Relaxed crystal structures

Cr3Te4 (C2/m), relaxed in r2SCAN:
{"group": "I2/m", "cell": {"a": 6.98, "b": 3.999, "c": 12.572, "beta": 91.32}, "sites": [["Cr", "2a", 0, 0, 0], ["Cr", "4i", 0.9817, 0, 0.2592], ["Te", "4i", 0.3408, 0, 0.3667], ["Te", "4i", 0.3307, 0, 0.8776]]}

ZnNiCr4Te8 (F-43m), relaxed in r2SCAN:
{"group": "F-43m", "cell": {"a": 11.248}, "sites": [["Zn", "4a", 0, 0, 0], ["Ni", "4c", 0.25, 0.25, 0.25], ["Cr", "16e", 0.6231, 0.6231, 0.6231], ["Te", "16e", 0.3791, 0.3791, 0.3791], ["Te", "16e", 0.8657, 0.8657, 0.8657]]}

CrTe2 (Pa-3), relaxed in r2SCAN:
{"group": "Pa-3", "cell": {"a": 6.733}, "sites": [["Cr", "4a", 0, 0, 0], ["Te", "8c", 0.3711, 0.3711, 0.3711]]}

Cr2TeSe (P-6m2), relaxed in r2SCAN:
{"group": "P-6m2", "cell": {"a": 3.944, "c": 6.385}, "sites": [["Cr", "2g", 0, 0, 0.2627], ["Te", "1c", "1/3", "2/3", 0], ["Se", "1f", "2/3", "1/3", 0.5]]}

MnCr2VTe4 (P-1), relaxed in r2SCAN:
{"group": "P-1", "cell": {"a": 4.251, "b": 6.445, "c": 7.045, "alpha": 87.32, "beta": 85.75, "gamma": 84.95}, "sites": [["Mn", "1a", 0, 0, 0], ["Cr", "1c", 0, 0.5, 0], ["Cr", "1h", 0.5, 0.5, 0.5], ["V", "1f", 0.5, 0, 0.5], ["Te", "2i", 0.0091, 0.7544, 0.6679], ["Te", "2i", 0.4931, 0.2484, 0.8286]]}

Cr5Te6 (P-31m), relaxed in r2SCAN:
{"group": "P-31m", "cell": {"a": 6.997, "c": 6.374}, "sites": [["Cr", "1b", 0, 0, 0.5], ["Cr", "2d", "1/3", "2/3", 0.5], ["Cr", "2c", "1/3", "2/3", 0], ["Te", "6k", 0.3323, 0, 0.255]]}

Cr4Te5 (I4/m), relaxed in r2SCAN:
{"group": "I4/m", "cell": {"a": 8.92, "c": 5.681}, "sites": [["Cr", "8h", 0.2055, 0.3987, 0], ["Te", "2b", 0, 0, 0.5], ["Te", "8h", 0.3113, 0.1036, 0]]}

CrTe (P42/mmc), relaxed in r2SCAN:
{"group": "P4_2/mmc", "cell": {"a": 4.05, "c": 7.372}, "sites": [["Cr", "2c", 0, 0.5, 0], ["Te", "2e", 0, 0, 0.25]]}
